Relaxed structures: Pm-3n Nb3Sn(111) on Pm-3n Nb3Ge(111)

1 cell of Nb3Sn(111) on 1 of Nb3Ge(111), with [01-1] along [10-1]; the film is strained by −3.0% and −3.0% in the plane and +3.2% along its normal. The learned potential PET-MAD placed the film on the substrate, for up to three pairs of terminations. DFT then relaxed up to 6 Å on each side of the interface, with the rest of the substrate held and the rest of the film rigid, and the same atoms of each slab alone.

The interface (8 Ge, 48 Nb and 8 Sn atoms), relaxed in r2SCAN+rVV10:
64
Lattice="7.26 0 0 -3.63 6.2873 0 0 0 38.4" pbc="T T F"
Nb 1.678 0.215 7.47
Nb 6.245 1.351 7.473
Nb 2.976 4.738 7.469
Ge 3.633 2.1 8.194
Nb 0.999 5.732 8.748
Nb 0.832 2.572 8.752
Nb -1.826 4.286 8.754
Ge 0.003 0.002 9.693
Nb 2.741 0.491 10.26
Nb 5.47 2.128 10.259
Nb 2.684 3.675 10.262
Ge 0 4.192 11.055
Nb 0.913 1.599 11.769
Nb -2.704 4.7 11.766
Nb 1.793 6.281 11.766
Ge 3.63 2.096 12.496
Nb -0.919 2.605 13.243
Nb 1.839 4.19 13.24
Nb -0.913 5.787 13.24
Ge -3.628 6.286 13.984
Nb 4.541 0.507 14.718
Nb 1.796 2.096 14.723
Nb 4.544 3.678 14.722
Ge 0.003 4.191 15.461
Nb -0.905 1.584 16.211
Nb 2.714 4.707 16.209
Nb -1.799 6.28 16.208
Ge 3.631 2.091 16.915
Nb 0.936 2.586 17.681
Nb -1.855 4.174 17.682
Nb 0.922 5.799 17.685
Ge -3.625 6.284 18.425
Nb 5.424 2.029 19.149
Nb 2.796 3.668 19.146
Nb 2.686 0.572 19.15
Sn 0.002 4.185 19.971
Nb 0.852 1.49 20.731
Nb -2.758 4.8 20.732
Nb 1.916 6.263 20.727
Sn 3.635 2.092 21.521
Nb 1.749 4.19 22.347
Nb -0.87 5.699 22.349
Nb -0.865 2.667 22.351
Sn -3.625 6.279 23.137
Nb 4.503 0.56 23.912
Nb 1.881 2.096 23.921
Nb 4.524 3.606 23.918
Sn 0.008 4.184 24.708
Nb -0.879 1.531 25.495
Nb 2.749 4.738 25.498
Nb -1.845 6.28 25.494
Sn 3.638 2.086 26.283
Nb 0.915 2.652 27.093
Nb -1.774 4.166 27.092
Nb 0.883 5.734 27.095
Sn -3.621 6.282 27.754
Nb 2.675 0.563 28.659
Nb 5.434 2.018 28.66
Nb 2.802 3.684 28.66
Sn 0.01 4.183 29.431
Nb 0.783 1.498 30.098
Nb -2.704 4.854 30.095
Nb 1.942 6.202 30.093
Sn 3.631 2.09 31.013

The slab of Pm-3n Nb3Ge(111) alone (8 Ge and 24 Nb atoms), relaxed in r2SCAN+rVV10:
32
Lattice="7.26 0 0 -3.63 6.2873 0 0 0 24" pbc="T T F"
Nb 1.678 0.215 6.64
Nb 6.245 1.351 6.643
Nb 2.976 4.738 6.639
Ge 3.633 2.1 7.364
Nb 0.832 2.572 7.922
Nb -1.826 4.286 7.925
Nb 0.999 5.732 7.918
Ge 0.003 0.002 8.863
Nb 2.741 0.491 9.431
Nb 5.47 2.128 9.429
Nb 2.684 3.675 9.432
Ge 0 4.192 10.226
Nb 0.913 1.599 10.939
Nb -2.704 4.7 10.937
Nb 1.793 6.281 10.937
Ge 3.63 2.096 11.666
Nb -0.929 2.591 12.424
Nb 1.85 4.185 12.424
Nb -0.918 5.794 12.421
Ge 3.63 6.286 13.12
Nb 4.581 0.492 13.906
Nb 1.763 2.074 13.9
Nb 4.546 3.726 13.909
Ge 0.001 4.192 14.55
Nb -0.85 1.654 15.395
Nb 2.621 4.719 15.398
Nb -1.766 6.203 15.399
Ge 3.628 2.096 15.96
Nb 1.033 2.745 16.739
Nb -1.784 4.019 16.732
Nb 0.73 5.814 16.737
Ge 0.002 0 17.331

The strained slab of Pm-3n Nb3Sn(111) alone (24 Nb and 8 Sn atoms), relaxed in r2SCAN+rVV10:
32
Lattice="7.26 0 0 -3.63 6.2873 0 0 0 25.6" pbc="T T F"
Nb 2.95 0.608 6.982
Nb 5.25 2.238 6.987
Nb 2.687 3.418 6.985
Sn -0.002 4.184 7.49
Nb 5.456 0.071 8.375
Nb 0.971 1.509 8.372
Nb 4.452 4.681 8.368
Sn 3.626 2.087 9.328
Nb -0.902 2.639 9.884
Nb 1.785 4.175 9.888
Nb -0.884 5.729 9.887
Sn 3.629 6.277 10.731
Nb 4.524 0.507 11.539
Nb 1.811 2.097 11.548
Nb 4.549 3.65 11.545
Sn 0 4.179 12.294
Nb 6.373 1.526 13.081
Nb 2.741 4.734 13.083
Nb -1.853 6.275 13.079
Sn 3.63 2.082 13.868
Nb 0.907 2.647 14.679
Nb -1.782 4.162 14.678
Nb 0.875 5.73 14.68
Sn 3.631 6.277 15.34
Nb 2.667 0.558 16.245
Nb 5.426 2.014 16.245
Nb 2.794 3.68 16.246
Sn 0.002 4.178 17.016
Nb 0.775 1.494 17.683
Nb -2.712 4.849 17.68
Nb 1.934 6.198 17.678
Sn 3.623 2.086 18.599

The interface (8 Ge, 48 Nb and 8 Sn atoms), relaxed in r2SCAN+rVV10:
64
Lattice="7.26 0 0 -3.63 6.2873 0 0 0 38.4" pbc="T T F"
Ge 0.006 4.201 7.589
Nb 1.809 0.163 8.191
Nb 6.227 1.488 8.193
Nb 2.86 4.653 8.187
Ge 3.632 2.101 9.033
Nb 0.869 2.566 9.551
Nb -1.846 4.258 9.55
Nb 0.982 5.764 9.55
Ge 0.001 0.001 10.377
Nb 2.712 0.489 11.052
Nb 5.485 2.107 11.052
Nb 2.697 3.7 11.054
Ge 0 4.192 11.797
Nb 0.898 1.593 12.544
Nb -2.702 4.715 12.541
Nb 1.804 6.271 12.542
Ge 3.63 2.096 13.271
Nb -0.915 2.615 14.023
Nb 1.834 4.188 14.021
Nb -0.902 5.781 14.026
Ge -3.626 6.284 14.777
Nb 4.542 0.508 15.512
Nb 1.804 2.094 15.514
Nb 4.55 3.673 15.515
Ge 0.006 4.189 16.221
Nb -0.911 1.611 16.977
Nb 2.698 4.682 16.975
Nb -1.77 6.272 16.975
Ge 3.634 2.089 17.731
Nb 0.952 2.669 18.453
Nb -1.781 4.124 18.451
Nb 0.847 5.765 18.455
Sn -3.624 6.283 19.27
Nb 2.766 0.604 20.032
Nb 5.354 2.078 20.033
Nb 2.787 3.586 20.034
Sn 0.004 4.184 20.821
Nb 4.503 4.76 21.643
Nb 1.885 6.284 21.645
Nb 0.885 1.507 21.65
Sn 3.635 2.087 22.443
Nb -0.867 2.659 23.216
Nb 1.755 4.186 23.217
Nb -0.87 5.698 23.218
Sn -3.624 6.276 24.019
Nb 4.509 0.542 24.802
Nb 1.86 2.103 24.805
Nb 4.535 3.615 24.804
Sn 0.006 4.182 25.599
Nb -0.897 1.554 26.345
Nb 2.732 4.715 26.349
Nb -1.82 6.277 26.345
Sn 3.635 2.085 27.158
Nb 0.918 2.673 28.006
Nb -1.76 4.147 28.007
Nb 0.859 5.726 28.012
Sn -3.623 6.28 28.543
Nb 2.671 0.563 29.535
Nb 5.433 2.011 29.537
Nb 2.802 3.687 29.538
Sn 0.006 4.181 30.454
Nb 0.757 1.437 30.897
Nb -2.748 4.905 30.897
Nb 2.006 6.207 30.893

The slab of Pm-3n Nb3Ge(111) alone (8 Ge and 24 Nb atoms), relaxed in r2SCAN+rVV10:
32
Lattice="7.26 0 0 -3.63 6.2873 0 0 0 24" pbc="T T F"
Ge 0.006 4.201 6.641
Nb 1.809 0.163 7.244
Nb 6.227 1.488 7.246
Nb 2.86 4.653 7.24
Ge 3.632 2.101 8.085
Nb 0.869 2.566 8.604
Nb -1.846 4.258 8.603
Nb 0.982 5.764 8.603
Ge 0.001 0.001 9.43
Nb 2.712 0.489 10.105
Nb 5.485 2.107 10.105
Nb 2.697 3.7 10.107
Ge 0 4.192 10.85
Nb 0.898 1.593 11.597
Nb -2.702 4.715 11.594
Nb 1.804 6.271 11.595
Ge 3.63 2.096 12.324
Nb -0.935 2.582 13.081
Nb 1.859 4.184 13.078
Nb -0.918 5.8 13.081
Ge 3.631 6.282 13.777
Nb 4.565 0.489 14.596
Nb 1.772 2.083 14.591
Nb 4.552 3.706 14.596
Ge 0.003 4.189 15.151
Nb -0.789 1.636 16.037
Nb 2.607 4.773 16.042
Nb -1.809 6.153 16.041
Ge 3.628 2.092 16.664
Nb 1.032 2.897 17.36
Nb -1.639 3.93 17.355
Nb 0.596 5.731 17.359

The strained slab of Pm-3n Nb3Sn(111) alone (24 Nb and 8 Sn atoms), relaxed in r2SCAN+rVV10:
32
Lattice="7.26 0 0 -3.63 6.2873 0 0 0 25.6" pbc="T T F"
Sn 3.624 6.271 7.086
Nb 2.882 0.568 7.923
Nb 5.32 2.196 7.935
Nb 2.694 3.48 7.918
Sn 0.001 4.178 8.58
Nb 5.427 0.069 9.366
Nb 0.983 1.521 9.367
Nb 4.46 4.655 9.367
Sn 3.623 2.082 10.281
Nb -0.904 2.611 10.907
Nb 1.802 4.187 10.914
Nb -0.91 5.734 10.91
Sn 3.626 6.275 11.732
Nb 4.516 0.503 12.524
Nb 1.806 2.102 12.524
Nb 4.548 3.649 12.525
Sn -0.004 4.179 13.301
Nb 6.353 1.551 14.047
Nb -1.83 6.274 14.046
Nb 2.722 4.712 14.051
Sn 3.625 2.082 14.86
Nb 0.908 2.67 15.708
Nb -1.77 4.144 15.708
Nb 0.849 5.723 15.713
Sn 3.627 6.277 16.244
Nb 2.661 0.56 17.237
Nb 5.423 2.008 17.239
Nb 2.792 3.684 17.239
Sn -0.004 4.178 18.156
Nb 0.747 1.434 18.599
Nb -2.758 4.902 18.598
Nb 1.996 6.204 18.595

The interface (8 Ge, 48 Nb and 8 Sn atoms), relaxed in r2SCAN+rVV10:
64
Lattice="7.26 0 0 -3.63 6.2873 0 0 0 38.4" pbc="T T F"
Ge 0.006 4.201 7.222
Nb 1.809 0.163 7.825
Nb 6.227 1.488 7.827
Nb 2.86 4.653 7.821
Ge 3.632 2.101 8.666
Nb 0.869 2.566 9.185
Nb -1.846 4.258 9.184
Nb 0.982 5.764 9.184
Ge 0.001 0.001 10.011
Nb 2.712 0.489 10.686
Nb 5.485 2.107 10.686
Nb 2.697 3.7 10.688
Ge 0 4.192 11.431
Nb 0.898 1.593 12.178
Nb -2.702 4.715 12.175
Nb 1.804 6.271 12.175
Ge 3.63 2.096 12.905
Nb -0.911 2.607 13.667
Nb 1.835 4.197 13.661
Nb -0.915 5.782 13.663
Ge 0.002 0.001 14.38
Nb 4.562 0.51 15.146
Nb 1.793 2.081 15.144
Nb 4.535 3.698 15.143
Ge 0.003 4.194 15.806
Nb -0.886 1.59 16.623
Nb 2.702 4.734 16.63
Nb -1.814 6.265 16.631
Ge 3.63 2.098 17.259
Nb 0.935 2.69 18.031
Nb -1.762 4.134 18.031
Nb 0.829 5.746 18.034
Nb 2.678 0.725 19.489
Nb 5.307 1.969 19.479
Nb 2.913 3.629 19.477
Sn 0.004 0.014 19.935
Nb 0.896 2.705 21.005
Nb -1.746 4.192 21.01
Nb 0.862 5.741 21.011
Sn 3.635 2.118 21.855
Nb 1.75 0.014 22.513
Nb -0.862 1.532 22.513
Nb 2.757 4.798 22.514
Sn 0.005 4.21 23.368
Nb 4.541 0.583 24.157
Nb 1.854 2.099 24.152
Nb 4.511 3.666 24.156
Sn 0.006 0.021 24.919
Nb -0.885 2.672 25.709
Nb 1.782 4.214 25.706
Nb -0.883 5.752 25.705
Sn 3.634 2.116 26.494
Nb 5.486 0.04 27.304
Nb 0.911 1.554 27.306
Nb 4.512 4.756 27.303
Sn 0.007 4.214 27.965
Nb 2.796 0.52 28.87
Nb 5.436 2.191 28.871
Nb 2.677 3.637 28.871
Sn 0.004 0.022 29.642
Nb 0.787 2.705 30.304
Nb -1.688 4.295 30.305
Nb 0.923 5.637 30.309
Sn 3.641 2.112 31.224
